Relaxed structures: CaSiF6

One point defect at a time was put into CaSiF6: Si vacancy; Ca vacancy; O interstitial. The perfect cell has 32 atoms. Its lattice was held, and the atoms relaxed.

CaSiF6 (R-3), relaxed in r2SCAN:
{"group": "R-3", "cell": {"a": 5.22, "c": 13.742}, "sites": [["Ca", "3a", 0, 0, 0], ["F", "18f", 0.0326, 0.7532, 0.5712], ["Si", "3b", 0, 0, 0.5]]}

CaSiF6 (R-3), relaxed in PBEsol:
{"group": "R-3", "cell": {"a": 5.421, "c": 13.635}, "sites": [["Ca", "3a", 0, 0, 0], ["F", "18f", 0.0489, 0.5937, 0.2386], ["Si", "3b", 0, 0, 0.5]]}

CaSiF6 (R-3), relaxed in r2SCAN+D3(BJ)-ATM:
{"group": "R-3", "cell": {"a": 5.083, "c": 13.798}, "sites": [["Ca", "3a", 0, 0, 0], ["F", "18f", 0.0118, 0.7348, 0.571], ["Si", "3b", 0, 0, 0.5]]}

A neutral Si vacancy in CaSiF6 (R-3), 32-atom cell, spin-polarized, relaxed in r2SCAN:
{"group": "R-3", "cell": {"a": 10.439, "c": 13.742}, "sites": [["Ca", "3a", 0, 0, 0], ["Ca", "9e", 0, 0.5, 0], ["F", "18f", 0.0182, 0.8058, 0.7686], ["F", "18f", 0.0217, 0.3853, 0.4237], ["F", "18f", 0.0265, 0.132, 0.5997], ["F", "18f", 0.0414, 0.1932, 0.9037], ["Si", "9d", 0, 0.5, 0.5]]}

A neutral Si vacancy in CaSiF6 (R-3), 32-atom cell, spin-polarized, relaxed in PBEsol:
{"group": "R-3", "cell": {"a": 10.842, "c": 13.635}, "sites": [["Ca", "3a", 0, 0, 0], ["Ca", "9e", 0, 0.5, 0], ["F", "18f", 0.0062, 0.1178, 0.6026], ["F", "18f", 0.0212, 0.7892, 0.7634], ["F", "18f", 0.0261, 0.2956, 0.7591], ["F", "18f", 0.0605, 0.1893, 0.9036], ["Si", "9d", 0, 0.5, 0.5]]}

A neutral Si vacancy in CaSiF6 (R-3), 32-atom cell, spin-polarized, relaxed in r2SCAN+D3(BJ)-ATM:
{"group": "R-3", "cell": {"a": 10.165, "c": 13.798}, "sites": [["Ca", "3a", 0, 0, 0], ["Ca", "9e", 0, 0.5, 0], ["F", "18f", 0.0128, 0.3774, 0.4235], ["F", "18f", 0.0174, 0.8168, 0.7706], ["F", "18f", 0.032, 0.1961, 0.9047], ["F", "18f", 0.0356, 0.1379, 0.598], ["Si", "9d", 0, 0.5, 0.5]]}

A neutral Ca vacancy in CaSiF6 (R-3), 32-atom cell, spin-polarized, relaxed in r2SCAN:
{"group": "R-3", "cell": {"a": 10.439, "c": 13.742}, "sites": [["Ca", "9e", 0, 0.5, 0], ["F", "18f", 0.0115, 0.3774, 0.4247], ["F", "18f", 0.0186, 0.878, 0.429], ["F", "18f", 0.0254, 0.82, 0.7642], ["F", "18f", 0.0373, 0.1997, 0.9017], ["Si", "3b", 0, 0, 0.5], ["Si", "9d", 0, 0.5, 0.5]]}

A neutral Ca vacancy in CaSiF6 (R-3), 32-atom cell, spin-polarized, relaxed in PBEsol:
{"group": "R-3", "cell": {"a": 10.842, "c": 13.635}, "sites": [["Ca", "9e", 0, 0.5, 0], ["F", "18f", 0.0115, 0.2862, 0.7732], ["F", "18f", 0.0338, 0.7968, 0.7515], ["F", "18f", 0.0356, 0.8936, 0.428], ["F", "18f", 0.0819, 0.1903, 0.9046], ["Si", "3b", 0, 0, 0.5], ["Si", "9d", 0, 0.5, 0.5]]}

A neutral Ca vacancy in CaSiF6 (R-3), 32-atom cell, spin-polarized, relaxed in r2SCAN+D3(BJ)-ATM:
{"group": "R-3", "cell": {"a": 10.165, "c": 13.798}, "sites": [["Ca", "9e", 0, 0.5, 0], ["F", "18f", 0.0021, 0.3682, 0.4258], ["F", "18f", 0.0077, 0.8684, 0.4292], ["F", "18f", 0.0271, 0.8301, 0.7638], ["F", "18f", 0.0294, 0.2008, 0.9017], ["Si", "3b", 0, 0, 0.5], ["Si", "9d", 0, 0.5, 0.5]]}

A neutral O interstitial in CaSiF6 (R-3), 32-atom cell, relaxed in r2SCAN:
33
Lattice="0 6.0272 4.5807 -5.2197 3.0136 -4.5807 -5.2197 -3.0136 4.5807" pbc="T T T"
F -7.264 2.89 -1.415
F -3.982 1.308 -1.347
F -4.378 4.951 -1.324
Ca -10.384 0.048 -0.02
Ca -7.727 4.516 0.049
Ca -2.63 4.462 0.005
F -5.776 3.946 1.118
F -3.404 -0.413 1.215
F -8.596 -0.444 1.281
F -5.616 1.564 1.282
F -0.527 1.772 1.304
F -3.625 2.9 1.27
F -9.05 3.197 1.302
F -3.122 6.219 1.31
F -6.414 7.718 1.276
Si -5.027 2.857 2.182
Si -2.572 -1.44 2.254
Si -2.586 7.49 2.292
F -4.483 4.164 3.116
F -3.945 -1.586 3.235
O -6.519 2.747 3.173
F -7.273 -0.277 3.267
F -4.329 1.783 3.277
F -1.354 2.877 3.264
F -7.097 4.056 3.313
F -9.891 4.315 3.25
F -1.789 6.385 3.295
F -6.96 6.567 3.295
Ca -5.2 5.85 4.467
F -6.03 1.129 5.878
F -3.089 3.25 5.924
F -6.402 4.617 5.935
Si -5.208 0.029 6.859

A neutral O interstitial in CaSiF6 (R-3), 32-atom cell, relaxed in PBEsol:
33
Lattice="0 6.2598 4.5449 -5.4211 3.1299 -4.5449 -5.4211 -3.1299 4.5449" pbc="T T T"
F -7.757 2.929 -1.369
F -4.024 1.229 -1.292
F -4.428 5.266 -1.302
Ca -8.055 4.657 0.005
F -6.135 4.025 1.046
F -3.634 -0.662 1.209
F -9.034 -0.631 1.251
F -5.668 1.681 1.329
F -0.341 1.755 1.286
F -3.86 3.273 1.253
F -9.467 3.431 1.25
F -3.024 6.43 1.347
F -6.729 8.132 1.279
Si -10.814 3.11 2.239
Si -5.26 3.099 2.169
Si -8.085 7.806 2.249
F -4.883 4.503 3.049
F -4.016 -1.919 3.221
F -7.724 -0.219 3.22
O -6.739 2.846 3.162
F -1.321 2.784 3.222
F -10.446 4.464 3.196
F -4.433 2.15 3.31
F -7.471 4.081 3.255
F -1.711 6.84 3.31
F -7.114 6.883 3.29
Ca -8.107 1.558 4.527
Ca -10.784 6.233 4.532
Ca -5.381 6.174 4.492
F -6.352 0.957 5.781
F -2.989 3.289 5.868
F -6.716 4.984 5.865
Si -8.083 4.671 6.829

A neutral O interstitial in CaSiF6 (R-3), 32-atom cell, relaxed in r2SCAN+D3(BJ)-ATM:
33
Lattice="0 5.8688 4.5993 -5.0825 2.9344 -4.5993 -5.0825 -2.9344 4.5993" pbc="T T T"
F -3.926 1.352 -1.353
F -6.956 2.863 -1.445
F -4.34 4.774 -1.339
Ca -2.611 4.314 0.022
Ca -7.51 4.422 0.054
F -3.25 -0.299 1.205
F -5.567 3.864 1.155
F -8.322 -0.353 1.298
F -5.552 1.472 1.26
F -0.616 1.778 1.295
F -3.49 2.689 1.278
F -8.781 3.073 1.32
F -3.15 6.064 1.314
F -6.191 7.458 1.276
Si -4.888 2.697 2.193
Si -2.486 -1.357 2.259
Si -2.526 7.289 2.303
F -3.864 -1.411 3.242
O -6.388 2.644 3.167
F -4.273 3.952 3.158
F -6.994 -0.287 3.289
F -4.247 1.575 3.267
F -1.382 2.916 3.265
F -9.564 4.229 3.267
F -1.807 6.13 3.302
F -6.809 6.381 3.315
F -6.866 3.982 3.371
Ca -5.048 5.638 4.461
Ca -5.023 -2.835 4.573
F -5.838 1.218 5.903
F -3.088 3.198 5.96
F -6.2 4.404 5.969
Si -5.09 0.069 6.884
